Relaxed structures from a DFT study of interstitial H in amorphous InGaZnO4 (cooled at 270 K/ps)

They can include metastable forms and reference structures, such as a clean host or a free molecule. Learned potentials proposed many of the starting structures, and made any amorphous part.

A periodic cell (Ga24HIn24O96Zn24, charge +1), relaxed in HSE06:
169
Lattice="12.8965 0 0 0 12.8965 0 0 0 12.8965" pbc="T T T"
O 12.332 7.117 0.03
In 8.658 0.39 0.114
O 0.555 0.576 0.057
In 6.245 8.253 0.054
In 0.456 8.92 0.058
In 0.001 2.572 0.189
O 0.616 4.65 0.155
O 2.496 9.096 0.153
O 6.239 2.449 0.356
Zn 5.478 4.387 0.427
In 3.408 11.035 0.561
O 6.869 5.789 0.669
Ga 3.085 7.427 0.681
O 10.52 9.536 0.761
Zn 8.631 9.967 0.837
O 5.218 10.136 0.886
Ga 0.262 11.936 0.92
O 9.919 6.024 1.084
In 11.905 5.387 1.241
O 4.76 7.524 1.334
O 8.932 2.006 1.379
O 4.409 0.036 1.51
Zn 3.36 1.865 1.484
O 11.566 3.359 1.616
In 6.296 11.751 1.648
O 4.096 3.917 1.66
In 2.148 4.657 1.673
O 7.441 8.716 1.664
O 1.818 11.425 1.746
O 8.484 11.758 1.659
O 1.502 2.587 1.802
O 1.841 6.704 1.873
In 7.076 2.349 2.217
O 11.909 11.694 2.188
O 12.867 9.066 2.364
Ga 10.273 2.535 2.517
Zn 6.623 5.926 2.533
Zn 4.872 9.032 2.643
Ga 11.157 9.934 2.553
Zn 10.021 6.812 2.945
O 6.838 0.472 3.014
Zn 1.456 10.164 3.144
O 11.892 6.089 3.234
Zn 0.551 7.368 3.194
O 10.536 0.907 3.402
O 10.004 8.681 3.437
O 6.701 3.877 3.471
Zn 7.947 8.485 3.466
O 3.14 9.24 3.505
O 3.542 1.972 3.605
O 5.061 5.945 3.64
O 8.219 6.442 3.573
O 5.386 11.138 3.566
In 8.754 12.408 3.716
In 4.757 0.243 3.844
In 4.507 3.934 3.841
O 2.19 4.433 3.809
In 1.337 2.292 3.896
O 9.708 3.513 4.005
Ga 11.866 12.532 3.95
O 0.764 0.178 4.063
O 10.597 11.128 4.114
O 6.017 8.569 4.389
O 8.019 10.468 4.373
O 12.37 2.974 4.681
Zn 11.607 4.79 4.692
In 8.214 4.789 4.88
Ga 6.292 10.347 4.964
Ga 5.587 6.892 5.093
O 1.324 7.635 5.072
O 0.884 10.428 5.12
Ga 2.991 8.6 5.156
O 5.563 1.655 5.285
O 8.571 0.857 5.38
In 10.418 1.892 5.377
O 3.392 12.618 5.434
In 9.714 9.774 5.474
Ga 1.576 12.172 5.462
In 2.27 5.489 5.553
O 11.589 0.17 5.837
O 3.859 7.093 5.795
Zn 3.727 2.009 5.927
O 3.95 4.078 5.97
O 10.178 5.492 5.96
O 6.859 6.016 6.033
O 11.463 8.593 5.952
O 1.664 2.254 6.067
Ga 0.342 8.922 6.112
Ga 7.146 1.712 6.19
O 0.216 5.06 6.291
O 8.911 8.088 6.542
Ga 0.052 3.169 6.557
O 7.902 3.435 6.614
O 3.278 9.809 6.557
O 6.091 11.077 6.582
Ga 10.492 7.165 6.688
Zn 4.262 11.595 6.867
O 11.107 2.932 7.005
O 9.313 11.097 7.034
O 1.333 12.454 7.242
H 2.873 9.555 7.396
In 11.011 12.067 7.504
Zn 6.74 4.784 7.602
O 2.475 5.57 7.657
Zn 4.198 6.855 7.74
Ga 7.688 7.406 7.743
Zn 7.552 11.755 7.683
O 6.781 0.878 7.782
In 9.759 4.295 7.85
O 5.888 7.878 7.807
O 0.835 8.312 7.827
Zn 1.88 1.31 7.912
Ga 3.712 4.084 7.933
O 3.805 2.149 7.998
In 0.452 6.213 8.055
O 8.329 5.727 8.327
O 11.341 6.968 8.315
O 0.572 2.818 8.442
O 5.12 5.127 8.502
O 12.274 10.683 8.488
O 4.23 12.437 8.656
Ga 5.255 1.085 8.753
Ga 0.983 11.53 8.788
O 10.668 0.438 9.102
O 7.75 8.561 9.266
In 11.988 8.741 9.329
O 2.355 10.422 9.294
O 3.781 7.672 9.46
O 10.49 3.446 9.574
Ga 5.792 8.51 9.576
O 7.912 11.881 9.574
O 0.908 0.244 9.7
In 12.044 1.852 9.82
O 3.087 4.095 9.816
Zn 2.146 8.536 9.766
Ga 1.295 3.84 9.885
O 0.443 5.418 9.956
Ga 3.881 11.21 9.977
Ga 9.212 0.067 10.17
O 5.365 10.203 10.206
O 5.529 1.699 10.449
In 4.355 5.978 10.648
Ga 8.746 8.625 10.74
O 10.5 9.232 10.684
O 0.565 8.25 10.755
Zn 4.098 2.966 10.997
Zn 6.9 11.167 11.046
O 8.538 1.583 11.096
O 0.899 2.538 11.084
O 5.834 7.44 11.114
Ga 9.764 3.039 11.197
Zn 6.917 2.918 11.38
O 5.381 4.361 11.419
In 1.939 0.643 11.453
O 3.366 11.971 11.576
Zn 0.849 6.242 11.675
O 11.237 2.17 11.8
O 8.492 4.138 11.83
O 9.024 7.131 11.763
O 9.823 12.189 11.753
O 7.752 9.64 11.963
Zn 10.934 10.691 11.961
O 2.835 6.289 12.12
O 3.429 1.784 12.358
O 12.807 10.796 12.39
Zn 5.2 0.852 12.465
O 6.707 12.494 12.536
Ga 8.501 5.688 12.762
Zn 10.501 7.74 12.83

A periodic cell (Ga24HIn24O96Zn24, charge +1), relaxed in r2SCAN:
169
Lattice="12.8965 0 0 0 12.8965 0 0 0 12.8965" pbc="T T T"
O 12.27 7.089 0.037
In 8.69 0.381 0.116
O 0.607 0.571 0.057
O 0.646 4.666 0.139
In 6.295 8.157 0.05
In 0.03 2.571 0.176
In 0.387 8.906 0.16
O 6.23 2.445 0.357
Zn 5.478 4.409 0.409
Ga 3.103 7.42 0.61
In 3.443 11.068 0.556
O 6.865 5.838 0.668
O 10.529 9.517 0.738
Zn 8.64 9.953 0.8
O 5.222 10.095 0.853
Ga 0.239 11.922 0.867
O 9.888 6.004 1.094
In 11.892 5.37 1.237
O 4.746 7.494 1.314
O 8.949 2.013 1.375
O 4.412 0.005 1.504
Zn 3.386 1.892 1.479
O 11.59 3.345 1.618
O 4.103 3.967 1.648
In 6.325 11.697 1.649
In 2.137 4.677 1.711
O 7.428 8.752 1.679
O 1.777 11.306 1.666
O 8.524 11.732 1.652
O 1.515 2.601 1.794
O 1.812 6.758 1.77
In 7.081 2.337 2.218
O 11.903 11.686 2.159
O 12.851 9.048 2.352
Ga 10.288 2.531 2.526
Ga 11.132 9.937 2.545
Zn 6.642 5.894 2.552
Zn 4.896 9.011 2.623
O 6.847 0.444 3.01
Zn 10.031 6.806 2.95
O 11.902 6.089 3.232
Zn 0.567 7.355 3.191
Zn 1.441 10.17 3.162
O 10.555 0.896 3.401
O 9.993 8.675 3.427
O 3.124 9.213 3.401
O 6.732 3.888 3.47
Zn 7.931 8.468 3.48
O 3.568 1.976 3.553
O 8.232 6.444 3.586
O 5.382 11.099 3.557
O 5.095 5.95 3.666
In 8.766 12.399 3.719
In 4.756 0.225 3.834
In 4.523 3.937 3.846
O 2.204 4.464 3.831
In 1.358 2.288 3.891
Ga 11.894 12.513 3.937
O 0.795 0.171 4.02
O 9.735 3.517 4.015
O 10.604 11.121 4.106
O 6.008 8.541 4.409
O 8.009 10.456 4.379
O 12.383 2.955 4.681
Zn 11.641 4.794 4.698
In 8.239 4.795 4.903
O 1.339 7.66 4.997
Ga 6.277 10.323 4.979
Ga 3.072 8.617 5.095
O 0.8 10.48 5.053
Ga 5.541 6.87 5.173
O 5.57 1.661 5.269
O 8.589 0.849 5.388
In 10.454 1.88 5.386
O 3.399 12.613 5.419
In 9.713 9.766 5.475
Ga 1.581 12.176 5.454
In 2.328 5.557 5.591
O 11.64 0.149 5.829
O 3.832 7.106 5.82
O 11.48 8.591 5.928
Zn 3.758 2.029 5.955
O 4.017 4.094 5.968
O 10.185 5.489 5.977
Ga 0.369 8.931 6.03
O 1.705 2.229 6.05
O 6.891 6.056 6.111
Ga 7.152 1.695 6.185
O 0.182 5.07 6.237
Ga 0.1 3.175 6.55
O 3.204 9.778 6.515
O 7.912 3.418 6.616
O 8.928 8.075 6.562
O 6.071 11.022 6.617
Ga 10.53 7.171 6.689
Zn 4.191 11.477 6.835
O 11.15 2.908 7.031
O 9.314 11.099 7.036
O 1.371 12.422 7.251
In 11.049 12.034 7.499
Zn 6.767 4.693 7.638
O 2.366 5.419 7.693
Ga 7.708 7.306 7.708
O 0.887 8.278 7.735
Zn 7.542 11.745 7.675
O 6.782 0.856 7.778
H 5.258 6.997 7.788
O 5.829 7.79 7.808
Zn 1.929 1.289 7.907
Ga 3.757 4.175 7.912
In 9.812 4.286 7.868
O 3.824 2.19 8.009
In 0.439 6.168 8.054
Zn 2.828 8.729 8.058
O 11.366 6.982 8.327
O 0.615 2.794 8.425
O 8.346 5.676 8.382
O 5.195 5.133 8.543
O 12.326 10.652 8.488
O 4.18 12.437 8.602
Ga 5.238 1.079 8.731
Ga 1.041 11.489 8.807
O 10.685 0.42 9.092
O 7.684 8.513 9.212
In 12.099 8.731 9.364
O 2.358 10.333 9.427
O 3.768 7.898 9.505
O 10.527 3.434 9.604
Ga 5.743 8.513 9.607
O 7.923 11.849 9.562
O 0.936 0.218 9.7
In 12.074 1.837 9.807
Ga 1.335 3.847 9.849
O 3.128 4.121 9.851
O 0.375 5.367 9.965
Ga 3.903 11.236 9.957
Ga 9.221 0.048 10.149
O 5.401 10.237 10.18
O 5.527 1.657 10.45
In 4.386 5.93 10.457
O 10.494 9.195 10.637
Ga 8.734 8.6 10.671
O 0.582 8.218 10.843
Zn 2.485 8.533 10.819
Zn 4.128 2.963 11.003
O 8.543 1.563 11.087
O 0.925 2.543 11.065
O 5.809 7.396 11.092
Zn 6.922 11.17 11.057
Ga 9.784 3.009 11.218
In 1.984 0.666 11.435
Zn 6.918 2.893 11.376
O 5.423 4.36 11.408
O 3.449 12.018 11.566
Zn 0.773 6.225 11.653
O 8.978 7.118 11.744
O 9.822 12.152 11.733
O 11.25 2.114 11.819
O 8.495 4.101 11.845
O 2.823 6.479 11.906
O 7.754 9.603 11.931
Zn 10.926 10.651 11.907
O 12.794 10.77 12.343
O 3.457 1.807 12.383
Zn 5.209 0.824 12.456
O 6.725 12.479 12.541
Ga 8.498 5.659 12.755
Zn 10.451 7.721 12.816
O 2.516 9.088 12.791

A periodic cell (Ga24HIn24O96Zn24, charge +1), relaxed in HSE06:
169
Lattice="12.8965 0 0 0 12.8965 0 0 0 12.8965" pbc="T T T"
O 12.281 7.088 0.043
In 6.285 8.161 0.049
In 8.669 0.372 0.122
O 0.593 0.574 0.058
In 0.384 8.908 0.146
In 0.026 2.571 0.173
O 0.638 4.656 0.156
O 6.229 2.459 0.365
Zn 5.47 4.416 0.413
Ga 3.089 7.412 0.6
In 3.446 11.07 0.553
O 6.874 5.824 0.669
O 10.509 9.516 0.747
Zn 8.616 9.945 0.823
O 5.218 10.112 0.875
Ga 0.244 11.924 0.876
O 9.896 6.006 1.082
In 11.882 5.359 1.229
O 4.734 7.501 1.284
O 8.941 1.987 1.387
O 4.409 0.015 1.505
Zn 3.379 1.892 1.482
O 11.566 3.337 1.592
O 4.085 3.969 1.648
In 2.122 4.659 1.728
O 7.418 8.714 1.678
O 1.79 11.316 1.659
In 6.301 11.724 1.659
O 8.49 11.731 1.661
O 1.504 2.595 1.812
O 1.826 6.73 1.768
In 7.081 2.337 2.217
O 11.924 11.676 2.178
O 12.857 9.044 2.336
Ga 10.286 2.522 2.525
Ga 11.138 9.933 2.543
Zn 6.676 5.886 2.555
Zn 4.897 8.995 2.618
Zn 10.042 6.806 2.948
O 6.846 0.459 3.01
Zn 1.451 10.163 3.147
O 11.906 6.072 3.216
Zn 0.57 7.347 3.173
O 10.557 0.891 3.401
O 9.999 8.676 3.425
O 3.134 9.213 3.406
O 6.728 3.876 3.466
Zn 7.939 8.465 3.482
O 3.579 1.987 3.57
O 8.253 6.431 3.595
O 5.397 11.131 3.573
O 5.116 5.949 3.651
In 8.761 12.396 3.717
In 4.516 3.957 3.832
O 2.21 4.464 3.84
In 4.763 0.237 3.855
In 1.363 2.279 3.905
Ga 11.89 12.509 3.947
O 0.786 0.172 4.045
O 9.732 3.505 4.014
O 10.596 11.12 4.098
O 6.014 8.546 4.405
O 8.019 10.455 4.388
O 12.392 2.954 4.677
Zn 11.644 4.793 4.705
In 8.239 4.786 4.9
O 1.341 7.656 4.985
Ga 6.285 10.325 4.974
Ga 3.068 8.615 5.094
O 0.82 10.466 5.052
Ga 5.544 6.87 5.159
O 5.578 1.639 5.289
O 8.593 0.85 5.377
In 10.458 1.871 5.376
O 3.4 12.603 5.417
In 9.722 9.773 5.476
Ga 1.589 12.161 5.457
In 2.334 5.553 5.592
O 11.615 0.136 5.837
O 3.832 7.097 5.789
O 11.479 8.592 5.922
Zn 3.769 2.052 5.953
O 4.027 4.102 5.96
O 10.186 5.496 5.982
Ga 0.369 8.918 6.016
O 1.703 2.245 6.056
O 6.893 6.054 6.091
Ga 7.162 1.687 6.189
O 0.183 5.074 6.245
Ga 0.094 3.183 6.545
O 3.225 9.768 6.512
O 7.912 3.42 6.609
O 8.937 8.086 6.574
O 6.086 11.014 6.615
Ga 10.532 7.175 6.693
Zn 4.207 11.475 6.833
O 11.14 2.917 7.002
O 9.335 11.096 7.038
O 1.367 12.42 7.248
In 11.051 12.037 7.515
Zn 6.763 4.719 7.622
O 2.358 5.41 7.679
Ga 7.723 7.32 7.722
O 0.889 8.274 7.72
Zn 7.554 11.735 7.685
O 6.789 0.862 7.785
In 9.79 4.268 7.843
H 5.287 6.969 7.813
O 5.845 7.767 7.827
Zn 1.921 1.293 7.898
Ga 3.754 4.179 7.91
O 3.828 2.194 8.006
In 0.442 6.176 8.049
Zn 2.819 8.742 8.063
O 11.386 7.012 8.321
O 0.595 2.793 8.425
O 8.354 5.678 8.361
O 5.186 5.136 8.544
O 12.328 10.663 8.504
O 4.201 12.434 8.61
Ga 5.242 1.084 8.73
Ga 1.045 11.498 8.807
O 10.7 0.415 9.11
O 7.684 8.511 9.229
In 12.093 8.744 9.364
O 2.361 10.342 9.417
O 3.772 7.9 9.504
O 10.496 3.418 9.572
Ga 5.74 8.514 9.615
O 7.941 11.854 9.574
O 0.956 0.224 9.699
In 12.07 1.851 9.805
Ga 1.331 3.842 9.842
O 3.119 4.122 9.842
O 0.383 5.367 9.95
Ga 3.9 11.239 9.961
Ga 9.233 0.053 10.167
O 5.394 10.237 10.184
O 5.528 1.673 10.444
In 4.384 5.934 10.45
O 10.49 9.204 10.633
Ga 8.736 8.602 10.683
O 0.567 8.23 10.835
Zn 2.478 8.505 10.825
Zn 4.122 2.968 11
O 8.547 1.562 11.099
O 0.926 2.543 11.063
O 5.797 7.402 11.1
Zn 6.925 11.167 11.057
Ga 9.776 3.011 11.197
In 1.97 0.663 11.444
Zn 6.913 2.908 11.381
O 5.399 4.373 11.414
Zn 0.759 6.219 11.648
O 3.417 12.002 11.568
O 8.989 7.117 11.74
O 11.262 2.154 11.792
O 8.501 4.109 11.835
O 9.825 12.168 11.755
O 2.81 6.498 11.881
O 7.748 9.597 11.939
Zn 10.911 10.65 11.921
O 3.447 1.799 12.373
O 12.778 10.767 12.369
Zn 5.21 0.844 12.459
O 6.717 12.482 12.549
Ga 8.501 5.663 12.747
Zn 10.458 7.718 12.821
O 2.5 9.083 12.8

A periodic cell (Ga24HIn24O96Zn24, charge +1), relaxed in r2SCAN:
169
Lattice="12.8965 0 0 0 12.8965 0 0 0 12.8965" pbc="T T T"
O 0.609 0.545 0.037
O 12.27 7.08 0.034
In 8.676 0.378 0.105
O 0.634 4.645 0.129
In 6.31 8.133 0.052
In 0.432 8.877 0.122
In 0.025 2.547 0.184
O 6.222 2.407 0.347
Zn 5.474 4.38 0.404
Ga 3.12 7.402 0.538
In 3.449 11.027 0.527
O 6.865 5.795 0.707
O 10.493 9.51 0.742
Zn 8.607 9.952 0.809
Ga 0.212 11.889 0.816
O 5.237 10.089 0.867
O 9.893 5.976 1.134
In 11.902 5.359 1.24
O 4.744 7.47 1.302
O 8.938 2.004 1.381
O 4.382 -0.001 1.514
Zn 3.399 1.881 1.465
O 11.593 3.33 1.628
O 1.754 11.245 1.588
In 6.299 11.73 1.646
O 8.501 11.736 1.65
O 4.119 3.958 1.671
In 2.154 4.681 1.667
O 1.82 6.769 1.73
O 7.424 8.721 1.694
O 1.528 2.591 1.774
O 11.905 11.68 2.139
In 7.065 2.348 2.213
O 12.842 9.041 2.32
Ga 10.276 2.532 2.526
Ga 11.128 9.927 2.527
Zn 6.606 5.901 2.589
Zn 4.912 8.981 2.604
O 6.83 0.459 3.018
Zn 10.033 6.784 2.982
Zn 1.407 10.185 3.132
O 11.912 6.075 3.24
Zn 0.569 7.355 3.153
O 3.121 9.242 3.332
O 10.553 0.895 3.398
O 10 8.663 3.441
O 6.721 3.892 3.482
Zn 7.94 8.458 3.494
O 3.545 1.976 3.566
O 8.222 6.438 3.618
O 5.38 11.121 3.568
In 8.761 12.408 3.703
In 4.733 0.233 3.841
O 2.197 4.467 3.799
O 5.096 5.956 3.763
In 1.355 2.281 3.869
In 4.512 3.936 3.861
Ga 11.894 12.515 3.918
O 0.801 0.148 4.007
O 9.732 3.515 4.022
O 10.61 11.121 4.085
O 5.999 8.544 4.408
O 8.014 10.47 4.381
O 12.388 2.94 4.678
Zn 11.646 4.771 4.695
In 8.234 4.796 4.925
O 1.338 7.654 4.96
Ga 3.033 8.685 5.023
Ga 6.28 10.33 4.954
O 0.859 10.449 5.055
O 5.543 1.706 5.258
Ga 5.527 6.913 5.261
O 8.571 0.859 5.37
In 10.442 1.874 5.389
O 3.417 12.542 5.431
In 9.737 9.778 5.464
Ga 1.585 12.17 5.455
In 2.287 5.569 5.551
O 11.639 0.145 5.824
O 3.782 7.159 5.827
Zn 3.737 2.043 5.969
O 1.696 2.172 6.037
O 3.937 4.119 5.986
O 10.213 5.501 5.962
O 11.513 8.62 5.96
Ga 0.419 8.918 6.078
Ga 7.136 1.715 6.16
O 6.891 6.119 6.189
O 0.239 5.021 6.266
Ga 0.104 3.126 6.547
O 8.951 8.098 6.544
O 7.886 3.431 6.605
O 3.203 9.647 6.573
Ga 10.547 7.187 6.675
O 6.061 10.823 6.683
Zn 4.135 11.356 6.86
O 11.148 2.914 7.025
O 9.315 11.116 7.02
H 5.96 9.142 7.289
O 1.371 12.393 7.257
In 11.07 12.018 7.498
Ga 7.684 7.327 7.641
O 5.854 8.207 7.605
O 6.756 0.802 7.714
Zn 6.803 4.699 7.699
O 2.475 5.675 7.691
Zn 3.153 7.961 7.688
O 0.943 8.217 7.741
Zn 7.541 11.745 7.659
Zn 1.941 1.259 7.924
Ga 3.761 4.239 7.91
In 9.874 4.335 7.894
O 3.819 2.189 8
In 0.443 6.149 8.066
O 11.357 6.941 8.318
O 0.622 2.775 8.421
O 8.387 5.702 8.359
O 12.341 10.624 8.481
O 5.233 5.078 8.6
O 4.19 12.405 8.575
Ga 5.228 1.061 8.692
Ga 1.057 11.459 8.819
O 10.69 0.398 9.094
O 7.658 8.376 9.244
In 12.105 8.698 9.345
O 3.82 7.826 9.479
O 10.55 3.422 9.615
Ga 5.719 8.487 9.592
O 2.344 10.399 9.575
O 7.915 11.835 9.552
O 0.943 0.215 9.694
In 12.081 1.802 9.823
O 3.103 4.115 9.797
Ga 1.316 3.816 9.867
O 0.363 5.335 9.963
Ga 3.931 11.245 9.968
Ga 9.22 0.025 10.146
O 5.406 10.214 10.187
O 5.526 1.637 10.413
In 4.399 5.913 10.477
Zn 2.434 8.664 10.591
O 10.479 9.154 10.604
Ga 8.731 8.527 10.682
O 0.592 8.161 10.815
Zn 4.132 2.956 10.943
O 8.542 1.55 11.073
O 0.916 2.52 11.075
O 5.811 7.386 11.103
Zn 6.932 11.14 11.057
Ga 9.789 2.992 11.22
In 2.002 0.654 11.431
Zn 6.916 2.869 11.375
O 5.43 4.328 11.408
Zn 0.809 6.207 11.645
O 3.559 12.081 11.587
O 9.809 12.13 11.733
O 11.242 2.081 11.831
O 8.975 7.086 11.799
O 8.501 4.079 11.862
O 2.845 6.316 11.949
O 7.763 9.573 11.925
Zn 10.886 10.601 11.89
O 12.762 10.723 12.308
Zn 5.178 0.79 12.396
O 3.453 1.84 12.36
O 6.717 12.466 12.528
O 2.551 9.057 12.681
Ga 8.502 5.62 12.802
Zn 10.449 7.703 12.861

A periodic cell (Ga24HIn24O96Zn24, charge +1), relaxed in HSE06:
169
Lattice="12.8965 0 0 0 12.8965 0 0 0 12.8965" pbc="T T T"
O 0.592 0.549 0.035
O 12.281 7.077 0.031
In 6.298 8.133 0.042
In 8.652 0.37 0.117
O 0.631 4.634 0.15
In 0.425 8.878 0.101
In 0.023 2.547 0.18
O 6.219 2.423 0.36
Zn 5.466 4.389 0.413
Ga 3.104 7.396 0.518
In 3.451 11.029 0.525
O 6.875 5.783 0.714
O 10.472 9.507 0.752
Zn 8.583 9.938 0.834
Ga 0.221 11.893 0.829
O 5.23 10.104 0.884
O 9.899 5.98 1.121
In 11.891 5.348 1.228
O 4.732 7.473 1.261
O 8.928 1.979 1.395
O 4.384 0.012 1.522
Zn 3.387 1.883 1.473
O 11.567 3.324 1.599
O 1.772 11.272 1.588
O 4.098 3.965 1.673
In 2.135 4.664 1.696
O 1.835 6.741 1.72
O 7.401 8.688 1.696
In 6.277 11.749 1.658
O 8.469 11.729 1.659
O 1.512 2.586 1.801
In 7.065 2.348 2.217
O 11.928 11.667 2.16
O 12.85 9.036 2.299
Ga 10.275 2.52 2.525
Ga 11.136 9.922 2.525
Zn 6.635 5.897 2.597
Zn 4.918 8.958 2.591
O 6.833 0.471 3.016
Zn 10.044 6.784 2.978
Zn 0.574 7.344 3.128
Zn 1.422 10.173 3.109
O 11.918 6.059 3.219
O 3.135 9.233 3.325
O 10.555 0.886 3.399
O 10.005 8.663 3.436
O 6.713 3.883 3.482
Zn 7.948 8.456 3.495
O 3.556 1.989 3.589
O 8.242 6.424 3.628
O 5.398 11.152 3.586
In 8.755 12.403 3.702
In 4.501 3.962 3.849
O 2.202 4.473 3.817
O 5.111 5.963 3.757
In 4.741 0.246 3.858
In 1.359 2.269 3.892
Ga 11.89 12.507 3.931
O 0.791 0.149 4.039
O 9.726 3.5 4.019
O 10.601 11.117 4.077
O 6.001 8.548 4.406
O 8.025 10.466 4.391
O 12.395 2.942 4.677
Zn 11.654 4.777 4.704
In 8.237 4.786 4.921
O 1.346 7.645 4.935
Ga 3.034 8.677 5.011
Ga 6.289 10.33 4.952
O 0.877 10.429 5.043
O 5.557 1.668 5.282
Ga 5.524 6.918 5.258
O 8.579 0.855 5.364
In 10.448 1.862 5.378
O 3.416 12.54 5.425
In 9.748 9.785 5.467
Ga 1.597 12.144 5.456
In 2.295 5.562 5.566
O 11.613 0.128 5.832
O 3.78 7.158 5.829
O 11.515 8.614 5.945
Zn 3.75 2.061 5.963
O 1.694 2.2 6.049
O 3.962 4.122 5.977
O 10.213 5.507 5.968
Ga 0.42 8.896 6.05
Ga 7.15 1.703 6.168
O 6.893 6.131 6.181
O 0.23 5.032 6.274
Ga 0.095 3.141 6.548
O 3.231 9.663 6.538
O 7.888 3.434 6.597
O 8.966 8.11 6.553
Ga 10.551 7.19 6.682
O 6.082 10.822 6.68
Zn 4.162 11.372 6.852
O 11.134 2.92 6.996
O 9.339 11.108 7.027
H 5.98 9.155 7.287
O 1.369 12.383 7.252
In 11.073 12.019 7.516
Ga 7.696 7.34 7.64
O 5.877 8.226 7.608
O 6.772 0.813 7.733
Zn 6.795 4.726 7.683
O 2.454 5.613 7.682
Zn 3.143 8.028 7.683
O 0.977 8.205 7.701
Zn 7.557 11.74 7.674
Zn 1.926 1.26 7.911
Ga 3.759 4.219 7.911
In 9.834 4.301 7.862
O 3.822 2.182 7.995
In 0.451 6.162 8.067
O 8.395 5.705 8.336
O 11.389 6.992 8.314
O 0.596 2.769 8.423
O 12.345 10.63 8.497
O 5.226 5.05 8.61
O 4.215 12.401 8.584
Ga 5.233 1.065 8.698
Ga 1.068 11.46 8.82
O 10.705 0.387 9.115
O 7.659 8.364 9.257
In 12.088 8.72 9.357
O 3.826 7.826 9.46
O 10.508 3.4 9.579
Ga 5.72 8.492 9.591
O 2.353 10.393 9.563
O 7.937 11.835 9.568
O 0.97 0.215 9.691
In 12.073 1.815 9.82
O 3.094 4.103 9.797
Ga 1.313 3.809 9.857
O 0.365 5.331 9.949
Ga 3.928 11.247 9.973
Ga 9.23 0.03 10.167
O 5.401 10.214 10.196
O 5.524 1.65 10.415
In 4.398 5.915 10.46
Zn 2.434 8.647 10.592
O 10.469 9.165 10.614
Ga 8.727 8.527 10.691
O 0.576 8.178 10.8
Zn 4.126 2.959 10.954
O 8.544 1.548 11.088
O 0.912 2.518 11.071
O 5.795 7.392 11.1
Zn 6.934 11.138 11.062
Ga 9.778 2.995 11.2
In 1.987 0.652 11.44
Zn 6.908 2.885 11.384
O 5.405 4.343 11.419
Zn 0.797 6.2 11.635
O 3.526 12.067 11.59
O 11.253 2.124 11.802
O 8.981 7.084 11.796
O 9.809 12.149 11.76
O 8.505 4.085 11.855
O 2.828 6.366 11.895
O 7.754 9.564 11.935
Zn 10.87 10.606 11.913
O 12.746 10.724 12.336
Zn 5.177 0.807 12.409
O 3.44 1.828 12.359
O 6.708 12.469 12.539
O 2.53 9.059 12.692
Ga 8.502 5.624 12.796
Zn 10.456 7.7 12.858
